Relaxed structures: amorphous TaTbO4 on 4H-SiC

The learned potential PET-MAD made the insulator by melting and quenching. DFT then relaxed each cell, the stacks only partly.

A periodic stack with two interfaces, and hydrogen caps where the channel is cut (C120H24O72Si120Ta15Tb15), relaxed in r2SCAN:
366
Lattice="9.2284 5.328 0 -9.2284 5.328 0 0 0 44.3083" pbc="T T T"
Si -1.579 2.663 0.003
Si 1.553 2.688 0.04
Si -6.147 5.346 0.02
Si -3.103 5.329 0.029
Si -0.021 5.296 -0.003
Si 3.079 5.335 0.035
Si -1.546 7.991 0.044
Si 4.623 2.676 0.057
C 0.001 1.796 0.596
C 3.079 1.789 0.644
C -7.696 4.443 0.584
C -4.63 4.422 0.621
C -1.565 4.441 0.629
C 1.537 4.455 0.639
C 7.682 4.473 0.563
C -0.007 7.087 0.613
C 3.059 7.112 0.595
C 6.127 7.109 0.647
C 4.61 4.445 0.65
C -3.086 7.107 0.655
Si 0.002 1.777 2.499
Si 3.075 1.778 2.528
Si -4.617 4.43 2.514
Si -1.543 4.441 2.513
Si 1.537 4.444 2.523
Si 4.616 4.439 2.529
Si 7.69 4.451 2.487
Si -3.078 7.103 2.53
Si 0.002 7.098 2.506
Si 3.072 7.107 2.503
Si 6.147 7.104 2.521
Si 1.536 9.767 2.49
C -1.538 0.888 3.142
C 1.538 0.888 3.142
C -6.152 3.552 3.142
C -3.076 3.552 3.142
C 0 3.552 3.142
C 3.076 3.552 3.142
C 6.152 3.552 3.142
C -4.614 6.216 3.142
C -1.538 6.216 3.142
C 1.538 6.216 3.142
C 4.614 6.216 3.142
C 0 8.88 3.142
Si -1.538 0.888 5.036
Si 1.538 0.888 5.036
Si -6.152 3.552 5.036
Si -3.076 3.552 5.036
Si 0 3.552 5.036
Si 3.076 3.552 5.036
Si 6.152 3.552 5.036
Si -4.614 6.216 5.036
Si -1.538 6.216 5.036
Si 1.538 6.216 5.036
Si 4.614 6.216 5.036
Si 0 8.88 5.036
C -3.076 1.776 5.666
C 0 1.776 5.666
C 3.076 1.776 5.666
C -7.69 4.44 5.666
C -4.614 4.44 5.666
C -1.538 4.44 5.666
C 1.538 4.44 5.666
C 4.614 4.44 5.666
C 7.69 4.44 5.666
C -3.076 7.104 5.666
C 0 7.104 5.666
C 3.076 7.104 5.666
Si -3.076 1.776 7.554
Si 0 1.776 7.554
Si 3.076 1.776 7.554
Si -7.69 4.44 7.554
Si -4.614 4.44 7.554
Si -1.538 4.44 7.554
Si 1.538 4.44 7.554
Si 4.614 4.44 7.554
Si 7.69 4.44 7.554
Si -3.076 7.104 7.554
Si 0 7.104 7.554
Si 3.076 7.104 7.554
C 0 0 8.178
C -4.614 2.664 8.178
C -1.538 2.664 8.178
C 1.538 2.664 8.178
C 4.614 2.664 8.178
C -6.152 5.328 8.178
C -3.076 5.328 8.178
C 0 5.328 8.178
C 3.076 5.328 8.178
C 6.152 5.328 8.178
C -1.538 7.992 8.178
C 1.538 7.992 8.178
Si 0 0 10.071
Si -4.614 2.664 10.071
Si -1.538 2.664 10.071
Si 1.538 2.664 10.071
Si 4.614 2.664 10.071
Si -6.152 5.328 10.071
Si -3.076 5.328 10.071
Si 0 5.328 10.071
Si 3.076 5.328 10.071
Si 6.152 5.328 10.071
Si -1.538 7.992 10.071
Si 1.538 7.992 10.071
C -3.076 1.776 10.702
C 0 1.776 10.702
C 3.076 1.776 10.702
C -7.69 4.44 10.702
C -4.614 4.44 10.702
C -1.538 4.44 10.702
C 1.538 4.44 10.702
C 4.614 4.44 10.702
C 7.69 4.44 10.702
C -3.076 7.104 10.702
C 0 7.104 10.702
C 3.076 7.104 10.702
H -3.076 1.776 11.772
H 0 1.776 11.772
H 3.076 1.776 11.772
H -7.69 4.44 11.772
H -4.614 4.44 11.772
H -1.538 4.44 11.772
H 1.538 4.44 11.772
H 4.614 4.44 11.772
H 7.69 4.44 11.772
H -3.076 7.104 11.772
H 0 7.104 11.772
H 3.076 7.104 11.772
H -3.076 1.776 15.632
H 0 1.776 15.632
H 3.076 1.776 15.632
H -7.69 4.44 15.632
H -4.614 4.44 15.632
H -1.538 4.44 15.632
H 1.538 4.44 15.632
H 4.614 4.44 15.632
H 7.69 4.44 15.632
H -3.076 7.104 15.632
H 0 7.104 15.632
H 3.076 7.104 15.632
C -3.076 1.776 16.702
C 0 1.776 16.702
C 3.076 1.776 16.702
C -7.69 4.44 16.702
C -4.614 4.44 16.702
C -1.538 4.44 16.702
C 1.538 4.44 16.702
C 4.614 4.44 16.702
C 7.69 4.44 16.702
C -3.076 7.104 16.702
C 0 7.104 16.702
C 3.076 7.104 16.702
Si 0 0 17.333
Si -4.614 2.664 17.333
Si -1.538 2.664 17.333
Si 1.538 2.664 17.333
Si 4.614 2.664 17.333
Si -6.152 5.328 17.333
Si -3.076 5.328 17.333
Si 0 5.328 17.333
Si 3.076 5.328 17.333
Si 6.152 5.328 17.333
Si -1.538 7.992 17.333
Si 1.538 7.992 17.333
C 0 0 19.227
C -4.614 2.664 19.227
C -1.538 2.664 19.227
C 1.538 2.664 19.227
C 4.614 2.664 19.227
C -6.152 5.328 19.227
C -3.076 5.328 19.227
C 0 5.328 19.227
C 3.076 5.328 19.227
C 6.152 5.328 19.227
C -1.538 7.992 19.227
C 1.538 7.992 19.227
Si -3.076 1.776 19.85
Si 0 1.776 19.85
Si 3.076 1.776 19.85
Si -7.69 4.44 19.85
Si -4.614 4.44 19.85
Si -1.538 4.44 19.85
Si 1.538 4.44 19.85
Si 4.614 4.44 19.85
Si 7.69 4.44 19.85
Si -3.076 7.104 19.85
Si 0 7.104 19.85
Si 3.076 7.104 19.85
C -3.076 1.776 21.738
C 0 1.776 21.738
C 3.076 1.776 21.738
C -7.69 4.44 21.738
C -4.614 4.44 21.738
C -1.538 4.44 21.738
C 1.538 4.44 21.738
C 4.614 4.44 21.738
C 7.69 4.44 21.738
C -3.076 7.104 21.738
C 0 7.104 21.738
C 3.076 7.104 21.738
Si -1.538 0.888 22.369
Si 1.538 0.888 22.369
Si -6.152 3.552 22.369
Si -3.076 3.552 22.369
Si 0 3.552 22.369
Si 3.076 3.552 22.369
Si 6.152 3.552 22.369
Si -4.614 6.216 22.369
Si -1.538 6.216 22.369
Si 1.538 6.216 22.369
Si 4.614 6.216 22.369
Si 0 8.88 22.369
C -1.538 0.888 24.262
C 1.538 0.888 24.262
C -6.152 3.552 24.262
C -3.076 3.552 24.262
C 0 3.552 24.262
C 3.076 3.552 24.262
C 6.152 3.552 24.262
C -4.614 6.216 24.262
C -1.538 6.216 24.262
C 1.538 6.216 24.262
C 4.614 6.216 24.262
C 0 8.88 24.262
Si -3.078 1.785 24.894
Si 0.003 1.776 24.885
Si -4.613 4.439 24.912
Si -1.541 4.439 24.901
Si 1.54 4.441 24.872
Si 4.624 4.433 24.891
Si -6.152 7.093 24.907
Si -3.079 7.1 24.916
Si -0.001 7.098 24.88
Si 3.08 7.111 24.883
Si -1.535 9.761 24.88
Si 1.539 9.76 24.895
C -3.073 1.795 26.776
C 0.012 1.777 26.776
C -4.612 4.434 26.793
C -1.534 4.434 26.806
C 1.559 4.445 26.767
C 4.647 4.425 26.796
C -6.157 7.075 26.805
C -3.075 7.095 26.82
C -0.001 7.076 26.759
C 3.086 7.113 26.767
C -1.522 9.749 26.755
C 1.534 9.734 26.789
Si 3.128 5.346 27.298
Si -1.528 2.662 27.405
Si 1.55 2.663 27.367
Si -6.158 5.269 27.449
Si 0.001 5.311 27.37
Si 6.191 5.344 27.355
Si -1.527 7.976 27.392
Si 1.524 7.955 27.4
Si 0.013 10.641 27.359
Si -4.611 2.674 27.46
Si -3.091 5.314 27.482
Si -4.614 7.964 27.472
O -0.072 0.088 29.003
O 1.595 2.849 29.046
O 3.157 5.37 28.993
O 6.405 5.481 28.963
O 1.456 7.808 29.04
O -1.356 7.926 29.026
O -1.458 2.611 29.072
O -6.241 5.182 29.075
O -3.079 5.235 29.087
O 0.11 5.28 29.073
O -4.738 7.915 29.083
O 4.525 7.991 29.082
Ta 1.85 4.605 30.033
Ta -1.438 0.841 30.102
Tb -6.069 6.886 30.338
Ta -0.228 7.157 30.364
Tb 3.055 7.921 30.594
Tb -2.324 4.205 30.796
O 1.44 6.131 31.055
O -2.733 2.012 31.162
O -1.394 6.161 31.326
O -0.002 1.52 31.399
O 2.665 3.613 31.363
O 7.065 4.889 31.383
O 0.353 8.484 31.512
O 4.05 6.228 31.975
O -6.397 4.413 32.19
Ta 5.838 5.954 32.362
O -5.083 6.869 32.472
O -3.824 4.181 32.7
O -1.124 3.693 32.852
Ta -0.181 2.101 33.217
Tb 3.645 3.62 33.415
Ta -5.154 5.279 33.411
Tb 1.074 9.153 33.429
O -2.378 1.546 33.721
O 1.544 2.655 33.693
O -0.205 0.202 33.844
O 5.648 4.583 33.753
O 2.034 7.482 34.475
Tb -2.596 3.541 34.65
O -6.565 4.909 34.816
O -3.767 5.483 34.93
O 2.814 4.892 35.112
O -0.638 2.602 35.234
Tb 7.342 5.257 35.229
O -5.391 7.531 35.272
O 4.837 7.538 35.392
Ta 3.199 6.707 35.637
Tb 1.381 3.212 35.863
O -3.027 8.735 36.214
O 0.18 9.566 36.213
Ta -4.218 6.676 36.441
Ta -7.35 5.014 36.679
O 1.447 1.379 36.974
O -5.29 5.24 37.154
O 2.511 7.498 37.236
O -2.356 6.215 37.257
O 0.484 4.57 37.394
O 6.852 5.854 37.39
O 4.022 5.392 37.529
O -2.286 3.484 37.696
Ta 5.418 4.093 37.757
O -4.793 7.845 37.935
Ta -1.166 5.046 38.19
Tb -0.358 8.636 38.299
O 1.727 9.655 38.498
Tb -5.267 3.51 38.656
Ta -2.109 1.806 38.784
Tb 2.189 5.749 38.781
O 0.017 6.59 38.897
O -2.438 9.046 38.939
O -0.413 2.004 39.358
O -3.603 2.66 39.823
O -1.291 4.679 40.017
O 3.279 7.125 40.155
O -5.238 4.818 40.336
O 6.652 6.002 40.306
O 1.658 4.308 40.376
O 4.448 4.721 40.466
O -0.29 8.812 40.453
O 3.384 2.06 40.593
O -2.983 6.97 40.603
Tb 6.75 3.914 41.181
Tb -0.684 6.632 41.215
Ta 4.909 6.645 41.17
Tb -0.187 3.153 41.337
Tb 1.586 9.703 41.335
Ta -4.497 6.175 41.397
Ta 3.074 3.694 41.457
O 0.14 0.098 42.582
O 5.927 5.449 42.648
O 4.629 7.827 42.62
O 1.439 7.976 42.61
O -1.659 2.629 42.706
O 4.6 2.69 42.68
O 1.677 2.836 42.676
O -0.055 5.145 42.666
O 3.183 5.255 42.693
O -3.269 5.405 42.707
O -6.061 5.453 42.689
O -1.579 7.949 42.733
Si 0.016 0.035 44.212
Si 1.51 7.983 44.247
Si 6.109 5.364 44.3
Si 4.606 7.976 44.297

A periodic stack with two interfaces, and hydrogen caps where the channel is cut (C120H24O72Si120Ta15Tb15), relaxed in r2SCAN:
366
Lattice="9.2284 5.328 0 -9.2284 5.328 0 0 0 44.367" pbc="T T T"
Si -4.596 2.667 0.032
Si 6.106 5.326 -0.001
Si -0.002 10.637 0.031
Si 3.066 5.329 0.083
Si 1.593 7.954 0.104
C -1.572 4.428 0.538
C -3.061 7.123 0.55
C 0.007 1.776 0.611
C -4.637 4.448 0.597
C 1.517 4.446 0.628
C 7.666 4.446 0.603
C -6.137 7.097 0.58
C 0.013 7.074 0.637
C 6.157 7.094 0.639
C 4.602 4.429 0.653
C 3.129 7.088 0.688
C 1.521 9.752 0.671
Si 0.002 1.776 2.507
Si -7.692 4.441 2.529
Si -4.619 4.443 2.498
Si -1.547 4.437 2.483
Si 1.531 4.442 2.517
Si 4.615 4.434 2.528
Si 7.683 4.44 2.506
Si -6.146 7.101 2.49
Si -3.075 7.108 2.482
Si 0 7.095 2.518
Si 3.091 7.101 2.547
Si 6.154 7.1 2.523
C -1.538 0.888 3.142
C 1.538 0.888 3.142
C -6.152 3.552 3.142
C -3.076 3.552 3.142
C 0 3.552 3.142
C 3.076 3.552 3.142
C 6.152 3.552 3.142
C -4.614 6.216 3.142
C -1.538 6.216 3.142
C 1.538 6.216 3.142
C 4.614 6.216 3.142
C 0 8.88 3.142
Si -1.538 0.888 5.036
Si 1.538 0.888 5.036
Si -6.152 3.552 5.036
Si -3.076 3.552 5.036
Si 0 3.552 5.036
Si 3.076 3.552 5.036
Si 6.152 3.552 5.036
Si -4.614 6.216 5.036
Si -1.538 6.216 5.036
Si 1.538 6.216 5.036
Si 4.614 6.216 5.036
Si 0 8.88 5.036
C -3.076 1.776 5.666
C 0 1.776 5.666
C 3.076 1.776 5.666
C -7.69 4.44 5.666
C -4.614 4.44 5.666
C -1.538 4.44 5.666
C 1.538 4.44 5.666
C 4.614 4.44 5.666
C 7.69 4.44 5.666
C -3.076 7.104 5.666
C 0 7.104 5.666
C 3.076 7.104 5.666
Si -3.076 1.776 7.554
Si 0 1.776 7.554
Si 3.076 1.776 7.554
Si -7.69 4.44 7.554
Si -4.614 4.44 7.554
Si -1.538 4.44 7.554
Si 1.538 4.44 7.554
Si 4.614 4.44 7.554
Si 7.69 4.44 7.554
Si -3.076 7.104 7.554
Si 0 7.104 7.554
Si 3.076 7.104 7.554
C 0 0 8.178
C -4.614 2.664 8.178
C -1.538 2.664 8.178
C 1.538 2.664 8.178
C 4.614 2.664 8.178
C -6.152 5.328 8.178
C -3.076 5.328 8.178
C 0 5.328 8.178
C 3.076 5.328 8.178
C 6.152 5.328 8.178
C -1.538 7.992 8.178
C 1.538 7.992 8.178
Si 0 0 10.071
Si -4.614 2.664 10.071
Si -1.538 2.664 10.071
Si 1.538 2.664 10.071
Si 4.614 2.664 10.071
Si -6.152 5.328 10.071
Si -3.076 5.328 10.071
Si 0 5.328 10.071
Si 3.076 5.328 10.071
Si 6.152 5.328 10.071
Si -1.538 7.992 10.071
Si 1.538 7.992 10.071
C -3.076 1.776 10.702
C 0 1.776 10.702
C 3.076 1.776 10.702
C -7.69 4.44 10.702
C -4.614 4.44 10.702
C -1.538 4.44 10.702
C 1.538 4.44 10.702
C 4.614 4.44 10.702
C 7.69 4.44 10.702
C -3.076 7.104 10.702
C 0 7.104 10.702
C 3.076 7.104 10.702
H -3.076 1.776 11.772
H 0 1.776 11.772
H 3.076 1.776 11.772
H -7.69 4.44 11.772
H -4.614 4.44 11.772
H -1.538 4.44 11.772
H 1.538 4.44 11.772
H 4.614 4.44 11.772
H 7.69 4.44 11.772
H -3.076 7.104 11.772
H 0 7.104 11.772
H 3.076 7.104 11.772
H -3.076 1.776 15.632
H 0 1.776 15.632
H 3.076 1.776 15.632
H -7.69 4.44 15.632
H -4.614 4.44 15.632
H -1.538 4.44 15.632
H 1.538 4.44 15.632
H 4.614 4.44 15.632
H 7.69 4.44 15.632
H -3.076 7.104 15.632
H 0 7.104 15.632
H 3.076 7.104 15.632
C -3.076 1.776 16.702
C 0 1.776 16.702
C 3.076 1.776 16.702
C -7.69 4.44 16.702
C -4.614 4.44 16.702
C -1.538 4.44 16.702
C 1.538 4.44 16.702
C 4.614 4.44 16.702
C 7.69 4.44 16.702
C -3.076 7.104 16.702
C 0 7.104 16.702
C 3.076 7.104 16.702
Si 0 0 17.333
Si -4.614 2.664 17.333
Si -1.538 2.664 17.333
Si 1.538 2.664 17.333
Si 4.614 2.664 17.333
Si -6.152 5.328 17.333
Si -3.076 5.328 17.333
Si 0 5.328 17.333
Si 3.076 5.328 17.333
Si 6.152 5.328 17.333
Si -1.538 7.992 17.333
Si 1.538 7.992 17.333
C 0 0 19.227
C -4.614 2.664 19.227
C -1.538 2.664 19.227
C 1.538 2.664 19.227
C 4.614 2.664 19.227
C -6.152 5.328 19.227
C -3.076 5.328 19.227
C 0 5.328 19.227
C 3.076 5.328 19.227
C 6.152 5.328 19.227
C -1.538 7.992 19.227
C 1.538 7.992 19.227
Si -3.076 1.776 19.85
Si 0 1.776 19.85
Si 3.076 1.776 19.85
Si -7.69 4.44 19.85
Si -4.614 4.44 19.85
Si -1.538 4.44 19.85
Si 1.538 4.44 19.85
Si 4.614 4.44 19.85
Si 7.69 4.44 19.85
Si -3.076 7.104 19.85
Si 0 7.104 19.85
Si 3.076 7.104 19.85
C -3.076 1.776 21.738
C 0 1.776 21.738
C 3.076 1.776 21.738
C -7.69 4.44 21.738
C -4.614 4.44 21.738
C -1.538 4.44 21.738
C 1.538 4.44 21.738
C 4.614 4.44 21.738
C 7.69 4.44 21.738
C -3.076 7.104 21.738
C 0 7.104 21.738
C 3.076 7.104 21.738
Si -1.538 0.888 22.369
Si 1.538 0.888 22.369
Si -6.152 3.552 22.369
Si -3.076 3.552 22.369
Si 0 3.552 22.369
Si 3.076 3.552 22.369
Si 6.152 3.552 22.369
Si -4.614 6.216 22.369
Si -1.538 6.216 22.369
Si 1.538 6.216 22.369
Si 4.614 6.216 22.369
Si 0 8.88 22.369
C -1.538 0.888 24.262
C 1.538 0.888 24.262
C -6.152 3.552 24.262
C -3.076 3.552 24.262
C 0 3.552 24.262
C 3.076 3.552 24.262
C 6.152 3.552 24.262
C -4.614 6.216 24.262
C -1.538 6.216 24.262
C 1.538 6.216 24.262
C 4.614 6.216 24.262
C 0 8.88 24.262
Si 0.001 1.774 24.892
Si 3.069 1.774 24.91
Si -7.678 4.443 24.89
Si -4.61 4.439 24.868
Si -1.53 4.434 24.876
Si 1.545 4.435 24.903
Si 4.61 4.44 24.916
Si 7.684 4.448 24.906
Si -3.079 7.112 24.895
Si -0.007 7.102 24.876
Si 3.084 7.11 24.896
Si 6.143 7.096 24.905
C -4.58 4.453 26.727
C -0.002 1.77 26.772
C 3.052 1.768 26.81
C -7.649 4.446 26.789
C -1.512 4.421 26.752
C 1.555 4.443 26.81
C 4.595 4.439 26.82
C 7.683 4.463 26.81
C -3.086 7.127 26.791
C -0.018 7.104 26.758
C 3.09 7.136 26.804
C 6.118 7.086 26.798
Si -3.035 5.332 27.312
Si 1.523 7.995 27.338
Si -1.565 2.624 27.386
Si -4.591 2.726 27.425
Si -9.2 5.333 27.37
Si -6.072 5.322 27.423
Si 0.001 5.323 27.365
Si 3.082 5.362 27.426
Si -1.548 8.009 27.389
Si 1.511 2.655 27.462
Si 4.569 2.657 27.459
Si 6.117 5.32 27.506
O -2.959 5.262 28.932
O -1.627 2.539 28.985
O 0.099 5.325 29.03
O 1.345 7.921 28.992
O 0.184 10.519 29.016
O 1.38 2.622 29.1
O 4.485 2.615 29.075
O -4.547 2.931 29.096
O 5.96 5.249 29.144
O -5.798 5.281 29.066
O 3.012 5.612 29.096
O -1.501 8.123 29.052
Ta 1.482 6.185 30.244
Ta -0.034 9.001 30.198
Ta -4.119 4.665 30.335
Tb -0.39 3.38 30.432
Tb 4.86 6.603 30.598
Tb -3.314 8.499 30.562
Tb -6.92 6.525 30.652
O -3.302 6.279 31.193
O 0.189 7.291 31.212
O 1.276 4.676 31.323
O 2.729 7.165 31.337
O -1.433 9.643 31.25
O -3.07 3.368 31.462
O 1.255 9.719 31.452
O -5.413 4.996 31.633
O 0.445 1.858 31.695
O 4.625 4.657 31.806
O 3.283 2.278 32.322
Tb -0.207 0.138 32.792
O 4.752 6.934 32.866
Ta 1.641 7.898 33.034
Tb 2.425 4.187 33.147
Tb -4.326 6.431 33.073
O 6.982 6.136 33.152
O -3.198 8.443 33.334
Ta -3.183 2.785 33.541
Ta 5.541 4.935 33.524
O 1.511 6.232 33.684
O 0.039 8.704 33.758
O -3.888 4.444 34.095
O -1.335 3.105 34.19
O 2.738 8.749 34.238
O 3.96 5.073 34.661
O 1.575 3.009 34.793
O -0.046 0.517 35.055
O 5.481 7.376 35.273
Ta -0.025 2.36 35.351
O 6.262 4.78 35.475
Tb -1.023 9.116 35.644
Tb -5.127 3.849 35.965
Ta 4.719 5.809 36.429
O -0.911 7.072 36.576
O -3.919 5.449 36.988
O -0.017 2.711 37.14
O -6.756 5.015 37.154
O 3.222 5.077 37.317
O 4.118 7.438 37.338
O 3.557 2.359 37.735
O -0.569 9.971 37.778
O 5.909 5.354 37.945
O 1.158 7.935 37.991
Tb 1.744 3.533 38.199
Ta -4.169 6.799 38.178
Ta -0.509 7.028 38.339
O -2.594 7.905 38.282
O 0.616 5.492 38.498
Ta 1.385 9.828 38.485
Tb 2.857 6.654 39.033
Ta 7.12 4.591 39.138
O -8.14 5.762 39.842
O -0.764 8.54 39.837
O 2.594 8.965 39.834
O -1.406 5.957 40.018
O -4.372 6.221 39.955
O 0.38 3.48 40.123
O 2.919 4.331 40.124
O 7.425 6.058 40.335
O -3.249 3.27 40.391
O 5.787 3.856 40.401
O 4.551 6.284 40.628
O 1.23 6.703 40.633
Ta 0.155 5.218 40.788
Tb -4.964 4.488 41.228
Tb 0.282 1.702 41.426
Tb -2.762 7.24 41.358
Ta -3.12 1.836 41.463
Ta 4.186 4.523 41.46
Tb 0.736 8.9 41.525
O 4.671 2.895 42.634
O -3.289 5.469 42.637
O -1.611 2.416 42.675
O -4.412 2.711 42.734
O 1.571 2.718 42.74
O -6.343 5.214 42.697
O -0.098 5.216 42.659
O 5.879 5.426 42.714
O -1.261 8.031 42.71
O 3.098 5.246 42.807
O 0.014 10.595 42.762
O 1.795 7.838 42.9
Si 1.559 2.674 44.345
Si 4.611 2.69 44.323
Si -6.21 5.306 44.32
Si -3.128 5.346 44.279
Si -0.015 5.31 44.338
Si -1.471 8.004 44.346
Si -1.544 2.623 44.361
